Relaxed structures: amorphous SiO2/HfO2 with an oxide layer of 75% U and 25% Nd

Each slab has the added oxide between SiO2 below and HfO2 above. Learned potentials melted, quenched and relaxed it. DFT then relaxed only its middle, for up to 12 steps.

A slab (Hf24Nd2O117Si24U6), relaxed in r2SCAN:
173
Lattice="10.5 0 0 0 10.5 0 0 0 30" pbc="T T F"
O 7.79 6.24 5.102
O 10.41 6.859 5.092
O 4.939 6.402 5.154
O 6.233 4.165 5.327
O 9.533 4.225 5.432
O 2.525 7.428 5.477
O 0.733 9.463 5.463
O 2.498 0.951 5.642
O 10.414 1.648 5.748
O 7.831 2.153 5.724
Si 6.339 5.727 5.657
Si 9.263 5.832 5.684
Si 0.988 7.881 5.812
O 5.089 1.95 5.886
Si 1.001 0.464 6.09
Si 6.422 2.822 6.194
Si 9.294 2.764 6.158
Si 3.802 6.824 6.269
Si 3.625 1.691 6.553
O 2.949 3.075 7.04
O 4.55 7.909 7.234
O 3.467 5.588 7.302
O 6.349 5.993 7.264
O 9.305 6.053 7.309
O 0.857 7.606 7.415
O 0.977 0.293 7.696
O 1.061 4.887 7.651
O 7.126 8.416 7.739
O 3.947 0.714 7.787
O 9.174 3.035 7.781
O 6.599 3.22 7.781
Si 2.572 4.368 7.914
Si 0.24 6.236 8.044
Si 5.906 7.375 7.969
O 9.079 9.995 8.427
O 6.504 0.295 8.532
Si 7.905 3.385 8.759
Si 7.565 9.588 8.758
Si 4.973 0.543 8.985
Si 0.072 10.399 8.994
O 2.99 4.182 9.455
O 7.997 4.825 9.547
O 5.627 7.161 9.536
O 0.262 6.292 9.632
O 0.716 9.124 9.786
O 4.485 9.759 9.843
O 4.83 1.844 9.931
O 7.793 2.3 9.959
O 0.008 1.088 10.095
O 7.36 8.99 10.291
Si 6.375 7.792 10.817
Si 3.104 4.521 11.021
Si 8.022 5.218 11.147
Si 0.419 5.968 11.204
Si 1.035 8.892 11.366
Si 4.093 9.54 11.391
Si 4.715 1.885 11.542
O 1.563 4.842 11.528
O 3.958 5.761 11.532
O 7.198 6.581 11.493
Si 7.651 2.376 11.582
O 2.654 8.884 11.554
O 9.519 5.403 11.702
Si 10.443 1.105 11.761
O 3.704 3.166 11.815
O 0.683 7.4 11.897
O 5.221 8.395 11.882
O 7.48 3.946 11.956
O 4.073 0.494 12.115
O 6.22 1.818 12.117
O 8.901 1.546 12.167
O 0.214 10.018 12.176
O 1.028 2.028 12.423
Hf 3.939 6.684 13.366
Nd 2.155 3.252 13.939
O 2.616 5.625 14.349
O 3.059 8.176 14.276
O 0.114 4.266 14.48
O 5.456 6.147 14.457
O 4.592 3.451 14.61
O 7.665 4.477 14.699
O 0.483 0.194 15.337
O 10.182 6.877 15.327
O 6.989 8.519 15.482
U 5.865 4.502 15.641
O 8.144 0.689 15.75
Hf 2.109 7.243 15.749
U 9.472 4.971 15.788
O 1.902 2.523 16.096
Nd 9.358 8.906 16.266
O 3.363 0.245 16.696
O 9.3 3.083 16.661
O 6.519 3.053 16.795
O 1.189 8.7 16.75
O 3.791 7.479 16.858
U 5.883 8.998 16.912
U 1.447 0.373 16.956
O 4.057 4.821 16.998
O 7.99 5.689 16.954
O 1.187 5.635 17.067
O 5.783 0.603 17.207
U 8.071 1.506 17.38
Hf 2.325 3.849 17.468
O 10.011 0.323 17.748
O 7.669 9.492 17.83
O 6.165 7.171 17.983
Hf 4.218 6.37 18.541
O 9.724 7.776 18.627
Hf 4.303 0.789 18.665
O 4.996 9.311 18.746
O 3.201 2.523 18.787
O 0.778 3.536 18.791
O 5.814 4.878 18.993
Hf 7.529 5.919 19.043
O 2.35 10.465 18.989
O 9.422 5.155 19.102
O 2.382 7.591 19.097
O 8.33 2.294 19.161
O 2.636 5.149 19.224
U 0.706 6.297 19.152
O 5.61 1.696 19.825
Hf 9.695 3.382 20.339
O 4.741 7.113 20.352
O 7.622 7.417 20.366
Hf 2.185 3.387 20.465
Hf 5.837 3.506 20.48
Hf 5.884 8.66 20.539
Hf 9.273 8.784 20.454
Hf 2.251 9.073 20.451
O 7.651 4.482 20.838
O 0.467 7.399 20.78
O 0.632 2.186 20.894
O 0.467 9.892 20.917
O 7.648 9.892 20.932
O 4.079 4.174 21.031
O 0.676 4.801 20.971
O 4.092 9.899 20.966
O 2.356 3.471 22.597
O 5.854 3.469 22.597
O 9.355 3.47 22.598
O 2.353 8.72 22.598
O 5.856 8.72 22.6
O 9.355 8.72 22.6
O 2.356 0.745 22.793
O 5.858 0.744 22.793
O 9.355 0.744 22.798
O 2.359 5.995 22.79
O 5.855 5.995 22.794
O 9.356 5.993 22.797
Hf 0.607 4.881 23.081
Hf 4.106 4.881 23.082
Hf 7.604 4.882 23.082
Hf 0.606 10.131 23.085
Hf 4.106 10.132 23.082
Hf 7.605 10.131 23.087
Hf 2.357 2.217 24.18
Hf 5.857 2.216 24.18
Hf 9.356 2.216 24.182
Hf 2.357 7.465 24.18
Hf 5.855 7.466 24.183
Hf 9.357 7.466 24.183
O 0.607 1.068 24.607
O 4.107 1.069 24.607
O 7.605 1.069 24.611
O 0.607 3.507 24.551
O 4.106 3.509 24.553
O 7.602 3.508 24.553
O 0.609 6.316 24.606
O 4.107 6.318 24.609
O 7.604 6.319 24.607
O 0.606 8.756 24.555
O 4.102 8.759 24.552
O 7.605 8.758 24.558

A slab (Hf24Nd2O117Si24U6), relaxed in r2SCAN:
173
Lattice="10.5 0 0 0 10.5 0 0 0 30" pbc="T T F"
O 7.074 5.351 5.08
O 8.519 3.264 5.151
O 4.987 6.878 5.24
O 9.658 9.838 5.272
O 0.181 1.954 5.42
O 0.359 4.674 5.432
O 10.15 7.222 5.443
O 5.812 2.971 5.518
O 2.232 6.563 5.51
O 7.643 7.976 5.521
O 3.707 4.437 5.555
Si 7.146 3.866 5.749
Si 6.57 6.749 5.731
Si 9.993 3.36 5.843
Si 3.713 6.039 5.903
Si 9.18 8.419 5.947
Si 0.732 6.16 6.012
Si 0.029 0.477 6.071
O 3.584 1.677 6.163
Si 4.358 3.107 6.252
O 1.559 10.446 6.28
Si 2.772 0.63 7.122
O 6.54 6.491 7.319
O 7.267 3.893 7.373
O 9.779 0.637 7.516
O 9.819 3.483 7.454
O 3.912 6.239 7.507
O 0.684 6.24 7.642
O 9.44 8.628 7.566
O 3.672 9.899 7.723
O 4.418 3.445 7.822
O 2.139 1.494 8.35
Si 8.556 4.02 8.328
Si 5.299 6.483 8.331
Si 9.726 9.904 8.592
O 8.817 5.601 8.651
O 5.207 7.99 8.935
Si 10.274 6.217 8.966
Si 4.246 9.278 9.141
Si 4.534 3.928 9.359
O 5.519 5.246 9.375
O 0.612 10.167 9.479
O 8.491 10.038 9.627
Si 1.445 1.067 9.74
O 8.435 3.111 9.665
O 5.033 0.057 9.793
O 10.084 7.596 9.8
O 0.446 5.154 9.992
O 3.21 4.492 10.117
O 0.374 2.196 10.158
O 3.115 8.868 10.211
O 4.954 2.628 10.26
Si 4.362 1.191 10.73
O 2.73 1.093 10.761
Si 9.441 2.534 10.805
Si 8.474 10.189 11.251
Si 10.366 7.807 11.413
O 8.845 1.249 11.568
Si 0.2 5.038 11.581
Si 3.145 5.056 11.644
O 1.414 7.859 11.604
O 3.533 6.631 11.802
Si 3.028 8.267 11.765
O 9.621 3.808 11.868
O 9.506 9.095 11.87
O 7.046 9.906 11.893
O 9.913 6.362 12.111
O 4.801 8.604 12.1
O 1.655 4.776 12.196
O 4.886 0.862 12.279
O 4.229 4.358 12.622
Si 5.625 9.877 12.647
O 0.909 2.027 12.806
O 2.714 9.065 13.225
O 6.74 3.03 13.435
O 7.371 5.78 13.443
Nd 4.975 6.612 13.865
U 4.956 2.812 14.093
U 8.413 4.422 14.134
O 5.809 9.721 14.234
O 0.377 4.428 14.41
O 0.312 7.993 14.413
O 3.169 2.345 14.47
U 0.883 2.295 14.577
O 2.816 6.709 14.715
O 9.043 2.749 14.752
O 0.541 0.347 14.904
O 5.218 4.608 15.066
U 1.748 8.818 15.124
Hf 1.486 5.58 15.713
O 5.545 1.607 15.767
O 8.668 5.501 15.792
O 5.38 7.522 16.035
O 3.347 9.598 16.005
Hf 5.343 9.46 16.169
O 8.201 0.456 16.439
O 0.938 2.226 16.61
O 2.769 4.419 16.568
O 1.317 7.209 16.795
O 6.856 3.864 17.01
Hf 9.994 0.762 17.118
O 0.592 9.594 17.122
Hf 6.951 1.78 17.23
O 0.154 4.59 17.208
Nd 4.965 5.399 17.403
O 8.874 2.678 17.733
U 8.687 4.756 17.851
O 6.043 10.218 17.915
Hf 1.734 3.542 18.29
O 7.433 6.203 18.258
Hf 0.636 8.156 18.508
O 10.014 6.344 18.81
O 2.862 1.991 18.885
O 9.77 0.513 19.021
O 2.89 4.932 19.118
O 4.774 6.941 19.085
O 6.497 1.819 19.208
O 2.304 8.016 19.45
O 6.219 4.523 19.525
O 0.388 3.14 19.713
Hf 6.473 10.308 19.998
O 6.967 8.477 20.22
O 10.153 8.497 20.22
Hf 6.361 6.629 20.289
Hf 3.072 6.44 20.359
Hf 9.929 1.636 20.606
Hf 3.117 1.448 20.709
O 8.361 3.191 20.791
Hf 9.922 6.705 20.801
U 6.469 3.131 20.92
O 4.718 0.241 21.008
O 7.998 0.598 21.141
O 4.561 2.964 21.055
O 1.248 0.793 21.181
O 8.119 5.844 21.171
O 1.215 5.892 21.209
O 4.779 5.831 21.319
O 6.442 7.049 22.849
O 9.943 7.05 22.849
O 2.937 1.802 22.852
O 6.442 1.799 22.852
O 9.94 1.802 22.855
O 2.937 7.053 22.854
O 2.941 4.524 23.049
O 6.441 4.522 23.042
O 6.441 9.771 23.045
O 9.94 9.773 23.046
O 9.941 4.522 23.051
O 2.94 9.775 23.051
Hf 1.189 0.389 23.338
Hf 4.691 0.387 23.335
Hf 8.191 0.389 23.336
Hf 1.191 5.639 23.338
Hf 4.691 5.638 23.334
Hf 8.191 5.637 23.332
Hf 2.941 3.051 24.438
Hf 6.44 3.051 24.435
Hf 9.94 3.051 24.442
Hf 2.939 8.301 24.439
Hf 6.441 8.3 24.435
Hf 9.94 8.3 24.436
O 1.19 1.756 24.813
O 4.69 1.754 24.807
O 8.191 1.756 24.812
O 1.188 7.006 24.812
O 4.692 7.004 24.808
O 8.192 7.005 24.805
O 1.191 4.199 24.865
O 4.691 4.197 24.86
O 8.187 4.199 24.862
O 1.187 9.449 24.863
O 4.691 9.446 24.862
O 8.189 9.447 24.863

A slab (Hf24Nd2O117Si24U6), relaxed in r2SCAN:
173
Lattice="10.5 0 0 0 10.5 0 0 0 30" pbc="T T F"
O 1.726 0.815 5.183
O 8.563 4.352 5.237
O 8.873 7.211 5.316
O 9.904 9.843 5.304
O 4.494 1.259 5.382
O 7.326 1.817 5.507
O 9.898 2.016 5.542
O 2.766 3.223 5.565
Si 0.227 0.651 5.846
O 5.592 3.574 5.788
O 6.58 5.995 5.846
Si 2.967 1.622 5.876
Si 8.563 2.838 5.923
Si 8.208 5.837 5.893
Si 5.797 2.002 6.05
O 1.761 5.754 6.069
Si 9.53 8.482 6.132
Si 2.728 4.519 6.518
Si 5.654 4.928 6.654
O 0.451 7.987 6.686
O 4.114 5.325 6.78
Si 1.43 6.865 7.22
O 8.553 8.902 7.345
O 0.432 0.506 7.461
O 2.876 1.287 7.47
O 8.455 3.114 7.536
O 8.64 5.703 7.464
O 5.712 1.647 7.621
O 2.188 3.916 7.933
O 2.737 7.598 7.851
O 6.353 4.644 8.1
Si 7.969 4.474 8.31
Si 1.719 0.686 8.445
O 0.811 6.047 8.472
Si 8.082 9.222 8.843
O 6.681 10.021 8.763
Si 6.27 1.074 9.042
Si 3.242 8.51 9.029
Si 1.558 4.776 9.145
O 4.827 8.501 9.116
O 2.386 9.857 9.094
O 7.657 1.749 9.487
O 7.357 7.835 9.553
O 1.311 1.577 9.724
O 9.377 9.572 9.742
O 0.43 3.979 9.915
O 8.24 4.279 9.878
O 2.799 5.133 10.133
Si 5.86 7.829 10.218
O 5.311 1.266 10.361
O 2.8 7.731 10.399
Si 8.131 2.817 10.611
O 5.06 6.429 10.655
Si 0.599 2.595 10.796
Si 3.471 6.303 11.001
O 9.539 2.246 11.13
Si 9.803 9.327 11.3
O 5.844 8.658 11.608
O 6.955 2.849 11.716
O 0.182 7.899 11.658
O 0.539 10.305 11.706
Si 5.787 1.724 11.895
O 1.351 3.044 12.125
O 8.54 9.292 12.224
U 1.931 8.774 12.272
O 3.342 9.913 12.359
O 2.789 6.432 12.462
O 6.424 0.531 12.776
O 4.583 2.311 12.791
Nd 0.889 4.816 13.395
U 6.803 9.096 13.4
O 8.841 4.832 13.463
O 7.049 7.149 13.666
Si 4.102 2.626 14.309
O 1.827 8.542 14.323
O 2.553 2.258 14.541
O 4.193 4.244 14.456
O 10.184 0.422 14.625
O 4.835 9.415 14.771
O 7.925 9.403 14.887
O 0.072 3.29 14.98
U 8.138 5.737 14.995
O 10.082 6.489 14.971
O 4.343 6.738 15.382
O 4.993 1.898 15.468
O 2.05 5.332 15.459
U 0.812 1.65 15.613
Si 3.667 5.272 15.593
Nd 10.212 8.849 15.677
O 6.478 5.006 15.803
U 3.533 8.766 15.912
O 1.643 0.001 16.225
O 7.597 7.151 16.596
O 9.148 4.637 16.716
Si 5.077 1.393 17.014
O 2.248 7.893 16.97
O 4.094 4.904 17.149
U 0.454 5.208 17.154
O 4.17 0.036 17.294
Hf 5.819 6.281 17.304
O 6.631 1.152 17.414
O 1.268 3.427 17.38
O 9.932 1.581 17.461
O 10.187 6.946 17.584
O 4.74 7.964 17.57
O 9.337 9.36 17.68
O 4.245 2.342 18.069
Hf 8.318 0.532 18.313
O 2.004 5.858 18.721
Hf 8.556 7.74 18.707
O 7.186 6.1 18.832
O 2.003 9.455 18.939
Hf 3.203 7.703 19.029
O 7.293 9.322 18.993
Hf 3.426 4.024 19.082
Hf 0.043 2.401 19.164
Hf 3.353 0.577 19.349
O 2.108 2.271 19.402
O 8.318 2.305 19.371
O 10.387 4.467 19.45
O 4.554 6.136 19.414
O 10.142 0.489 19.885
O 4.329 9.048 19.972
O 5.146 3.81 20.103
O 10.051 7.686 20.126
O 5.152 0.924 20.192
Hf 6.634 2.384 20.541
Hf 0.784 9.487 20.519
Hf 6.205 5.713 20.562
Hf 0.918 5.843 20.553
Hf 6.133 9.52 20.617
O 2.356 4.476 20.892
O 2.123 7.542 20.886
O 7.078 7.601 20.988
O 2.282 0.295 21.062
O 7.444 0.55 21.082
O 7.455 4.204 21.084
O 0.958 2.362 22.661
O 6.208 2.362 22.667
O 0.956 5.863 22.662
O 6.205 5.865 22.667
O 0.955 9.362 22.662
O 6.204 9.363 22.668
O 3.487 2.363 22.861
O 8.735 2.364 22.864
O 3.484 5.863 22.861
O 8.733 5.866 22.865
O 3.483 9.363 22.862
O 8.733 9.364 22.865
Hf 2.372 0.613 23.145
Hf 2.374 4.111 23.146
Hf 2.371 7.613 23.146
Hf 7.622 0.614 23.153
Hf 7.623 4.114 23.151
Hf 7.62 7.614 23.154
Hf 10.21 2.363 24.249
Hf 10.209 5.863 24.249
Hf 10.209 9.363 24.249
Hf 4.958 2.362 24.251
Hf 4.956 5.862 24.251
Hf 4.955 9.363 24.252
O 1.004 0.614 24.617
O 6.253 0.613 24.624
O 1.005 4.111 24.616
O 6.253 4.112 24.621
O 1.004 7.613 24.619
O 6.252 7.613 24.626
O 3.811 0.614 24.674
O 9.063 0.614 24.677
O 3.812 4.113 24.675
O 9.065 4.116 24.677
O 3.811 7.613 24.673
O 9.064 7.615 24.678

A slab (Hf24Nd2O117Si24U6), relaxed in r2SCAN:
173
Lattice="10.5 0 0 0 10.5 0 0 0 30" pbc="T T F"
O 9.453 1.031 5.207
O 2.692 1.472 5.219
O 0.976 9.902 5.199
O 3.265 4.152 5.442
O 9.105 8.671 5.406
O 3.424 9.337 5.392
O 4.354 6.725 5.465
O 8.498 3.562 5.588
Si 9.963 10.041 5.718
O 0.69 3.065 5.837
Si 2.359 10.477 5.814
O 5.934 4.643 5.877
O 8.193 6.123 5.932
Si 9.647 2.476 6.002
Si 2.338 2.895 5.97
Si 4.397 5.188 6.08
Si 4.208 8.184 6.212
Si 7.524 4.675 6.317
Si 8.807 7.499 6.539
O 5.645 8.907 6.491
O 9.979 10.101 7.341
O 2.252 0.192 7.446
O 10.143 7.243 7.402
O 2.799 2.696 7.526
O 9.347 2.107 7.565
O 3.961 5.355 7.648
O 3.351 7.867 7.565
O 7.769 8.031 7.646
O 7.481 0.161 7.692
Si 6.704 9.219 7.676
O 7.533 4.379 7.903
Si 9.003 0.622 8.122
Si 2.952 1.328 8.391
Si 3.072 6.487 8.401
O 1.5 6.109 8.534
O 4.458 0.77 8.654
Si 0.006 6.643 8.866
O 5.825 9.1 9.04
O 9.496 5.435 9.232
Si 8.172 4.534 9.383
O 9.158 0.508 9.689
O 2.268 1.415 9.843
Si 5.238 10.397 9.802
O 3.625 6.805 9.859
O 8.606 3.194 10.212
O 10.373 7.653 10.17
O 6.995 5.125 10.336
O 6.588 0.489 10.521
Si 8.146 0.216 10.906
O 4.1 10.217 10.946
Si 2.844 0.8 11.242
Si 4.325 6.65 11.283
O 5.825 7.361 11.307
O 4.618 5.022 11.444
O 8.538 9.254 11.4
Si 9.576 8.017 11.556
Si 6.161 4.648 11.659
Si 8.249 2.827 11.756
O 3.583 2.044 12.031
O 6.634 3.125 11.965
O 8.484 6.884 11.987
O 8.492 1.276 12.065
O 1.766 10.477 12.056
Si 6.936 7.106 12.462
O 3.448 7.275 12.451
O 9.134 3.678 12.79
O 10.496 8.146 12.902
O 6.646 5.551 12.968
Nd 2.505 8.928 13.462
O 6.67 8.059 13.701
U 4.491 2.071 13.937
O 3.569 0.487 14.119
O 5.098 3.814 14.063
Si 9.468 3.629 14.379
O 10.401 4.977 14.618
O 1.501 7.064 14.633
O 10.451 2.365 14.747
O 6.618 0.832 14.761
O 2.493 3.216 14.845
U 10.124 7.091 14.903
O 8.117 3.456 15.249
O 8.422 6.47 15.197
O 3.92 6.226 15.384
O 4.632 9.087 15.391
Nd 6.292 5.289 15.533
U 6.451 9.183 15.55
Si 1.262 2.525 15.653
O 8.273 9.006 15.659
O 4.822 2.055 16.007
U 2.509 5.231 16.097
O 0.363 9.326 16.19
O 1.724 1.174 16.431
Hf 7.107 1.9 16.464
O 8.977 0.816 16.779
O 1.031 3.705 16.827
O 0.681 6.623 16.839
O 6.213 7.229 16.864
O 3.796 4.249 16.994
O 6.381 3.692 17.135
O 6.175 0.19 17.264
Hf 3.634 1.319 17.399
U 10.449 10.421 17.671
O 9.653 8.37 18.417
O 3.712 10.216 18.459
O 10.33 1.889 18.639
O 2.505 2.341 18.718
O 2.165 5.391 18.687
O 1.587 8.888 18.743
O 7.548 2.101 18.751
Hf 6.284 7.093 18.846
O 5.006 1.889 18.907
O 10.134 5.315 18.852
O 7.477 5.386 18.86
U 0.675 7.076 18.898
O 7.287 8.922 18.872
Hf 0.853 3.568 19.04
Hf 6.11 3.724 19.159
O 4.933 5.616 19.185
Hf 5.852 10.342 19.279
O 4.922 8.392 19.662
O 9.726 10.463 19.895
Hf 8.789 1.807 20.234
Hf 8.621 8.835 20.349
Hf 3.135 9.199 20.27
Hf 3.374 5.292 20.372
Hf 8.712 5.306 20.414
Hf 3.515 1.882 20.458
O 9.865 3.539 20.512
O 4.574 3.648 20.638
O 9.938 7.142 20.625
O 2.322 7.191 20.688
O 4.58 0.19 20.841
O 7.339 0.168 20.796
O 2.04 0.322 20.84
O 2.013 3.741 20.789
O 7.337 3.699 20.834
O 7.349 7.114 20.796
O 3.227 1.948 22.478
O 8.478 1.947 22.479
O 3.227 5.441 22.476
O 8.476 5.444 22.481
O 3.225 8.946 22.473
O 8.475 8.945 22.478
O 5.949 1.942 22.667
O 0.699 1.95 22.674
O 0.697 5.445 22.672
O 5.949 5.439 22.672
O 0.698 8.946 22.674
O 5.947 8.941 22.67
Hf 1.813 0.198 22.96
Hf 7.064 0.193 22.96
Hf 1.817 3.698 22.962
Hf 7.067 3.692 22.96
Hf 1.812 7.195 22.957
Hf 7.063 7.191 22.961
Hf 4.481 1.941 24.061
Hf 9.73 1.947 24.065
Hf 4.478 5.439 24.061
Hf 9.729 5.444 24.065
Hf 4.476 8.94 24.059
Hf 9.726 8.944 24.064
O 3.183 0.192 24.433
O 8.433 0.195 24.436
O 3.186 3.696 24.437
O 8.435 3.695 24.437
O 3.182 7.196 24.429
O 8.431 7.198 24.436
O 0.375 0.197 24.485
O 5.625 0.191 24.483
O 0.378 3.698 24.49
O 5.628 3.688 24.486
O 0.374 7.194 24.486
O 5.623 7.189 24.485

A slab (Hf24Nd2O117Si24U6), relaxed in r2SCAN:
173
Lattice="10.5 0 0 0 10.5 0 0 0 30" pbc="T T F"
O 9.097 1.572 5.027
O 8.231 4.339 5.115
O 7.171 6.848 5.117
O 8.261 9.441 5.172
O 0.413 10.182 5.416
Si 9.341 0.075 5.678
Si 8.939 3.014 5.818
O 5.529 4.785 5.787
Si 7.1 5.345 5.797
Si 7.196 8.347 5.804
O 5.653 8.899 5.822
O 3.192 10.084 5.768
O 5.599 0.946 6.001
O 2.897 3.779 6.24
O 10.487 3.394 6.329
Si 4.717 10.113 6.387
Si 1.708 10.411 6.399
O 1.726 1.472 6.838
O 7.702 2.66 6.842
Si 4.393 4.19 6.845
Si 1.526 3.075 6.903
Si 6.295 1.896 7.139
O 9.164 0.213 7.295
O 7.702 8.119 7.334
O 7.541 5.536 7.356
O 5.116 2.912 7.541
O 1.435 9.415 7.656
O 4.487 10.1 7.997
O 4.138 5.215 8.078
O 6.744 0.899 8.331
Si 7.386 6.855 8.3
O 1.603 3.578 8.436
Si 8.28 0.438 8.616
O 5.848 6.997 8.799
Si 1.188 9.864 9.213
Si 4.549 6.221 9.266
O 0.463 0.757 9.422
O 8.797 1.751 9.439
Si 4.039 9.322 9.411
O 3.738 7.655 9.523
O 8.305 6.642 9.639
O 8.28 9.651 9.579
O 2.632 9.923 9.895
Si 1.885 3.514 10.004
O 0.24 8.793 10.005
O 3.359 2.924 10.294
O 4.936 5.097 10.425
Si 10.02 1.72 10.537
O 5.039 9.953 10.523
O 1.943 4.987 10.632
Si 9.407 9.375 10.697
O 0.8 2.69 10.806
O 5.587 2.2 10.994
Si 4.657 3.561 10.978
O 10.46 6.388 11.171
Si 8.889 6.656 11.164
O 9.681 0.262 11.537
Si 5.36 0.645 11.569
O 9.133 2.602 11.744
O 8.763 8.255 11.679
Si 1.193 5.64 11.924
O 6.761 0.203 12.215
O 8.139 5.944 12.4
O 2.468 6.502 12.514
O 4.62 3.981 12.589
O 4.263 0.731 12.811
Hf 8.252 1.306 12.859
O 0.571 4.769 13.106
O 5.386 7.474 13.304
O 7.08 2.932 13.418
Si 5.634 3.518 13.788
U 4.03 6.329 13.897
Nd 7.713 7.903 13.898
Nd 9.087 4.393 13.98
O 8.652 10.073 14.14
O 10.436 7.779 14.302
Si 4.371 0.898 14.433
O 9.318 1.934 14.582
O 4.88 2.438 14.734
O 5.841 4.832 14.698
O 2.911 7.839 14.794
O 3.111 5.09 14.953
O 5.517 10.412 15.034
Si 9.324 0.488 15.294
O 2.997 0.765 15.293
O 8.413 6.267 15.341
O 0.369 0.029 15.637
U 1.036 8.173 15.713
O 1.574 3.299 16.345
O 6.989 8.437 16.282
O 8.298 3.562 16.537
O 1.114 6.092 16.483
O 8.461 0.274 16.653
U 6.37 3.732 16.908
U 1.682 1.152 16.96
O 2.134 8.985 16.996
U 6.301 10.174 17.005
O 9.724 8.392 17.137
O 6.032 1.641 17.196
U 2.49 4.844 17.179
O 6.307 5.696 17.173
Hf 8.221 6.887 17.239
O 4.474 3.876 17.378
O 10.296 1.751 17.679
O 3.611 6.356 17.674
O 4.622 9.523 17.767
O 9.377 5.603 18.133
O 2.868 1.772 18.182
Hf 9.642 3.686 18.332
Hf 9.471 10.05 18.482
O 0.997 10.336 18.73
O 7.143 3.947 18.93
O 1.162 4.15 18.864
O 6.921 7.188 18.908
O 7.422 10.385 18.919
Hf 3.133 8.633 18.997
Hf 5.189 5.919 19.218
O 1.517 7.471 19.277
O 9.15 8.396 19.801
O 3.768 4.623 19.899
O 4.443 7.516 19.925
O 9.412 3.316 20.205
O 3.106 10.112 20.235
O 9.564 0.5 20.341
Hf 1.365 0.345 20.701
Hf 2.085 4.089 20.728
Hf 0.204 7.312 20.656
Hf 7.53 7.487 20.764
Hf 7.654 0.527 20.88
Hf 7.797 4.162 20.892
O 8.93 6.028 20.984
O 6.32 5.721 21.099
O 1.409 2.27 21.274
O 6.826 2.292 21.279
O 1.129 5.653 21.378
O 0.778 9.096 21.425
O 6.745 9.29 21.356
O 2.443 0.479 22.991
O 7.695 0.487 22.998
O 2.445 3.983 22.992
O 7.695 3.977 22.998
O 2.444 7.481 22.996
O 7.694 7.481 22.997
O 5.167 0.483 23.187
O 10.416 0.481 23.187
O 5.167 3.981 23.191
O 10.417 3.983 23.189
O 5.168 7.481 23.192
O 10.416 7.482 23.19
Hf 1.031 2.232 23.473
Hf 6.285 2.232 23.483
Hf 1.032 5.733 23.479
Hf 6.281 5.731 23.481
Hf 1.032 9.232 23.477
Hf 6.282 9.233 23.478
Hf 3.695 0.48 24.576
Hf 8.947 0.481 24.581
Hf 3.695 3.979 24.579
Hf 8.947 3.98 24.582
Hf 3.696 7.48 24.58
Hf 8.946 7.481 24.581
O 2.401 2.232 24.946
O 4.843 2.229 25.005
O 7.652 2.235 24.961
O 10.095 2.23 25.002
O 2.401 5.732 24.954
O 4.843 5.73 25.005
O 7.652 5.733 24.953
O 10.094 5.731 25.005
O 2.401 9.236 24.951
O 4.842 9.231 25.002
O 7.652 9.235 24.951
O 10.094 9.232 25.005
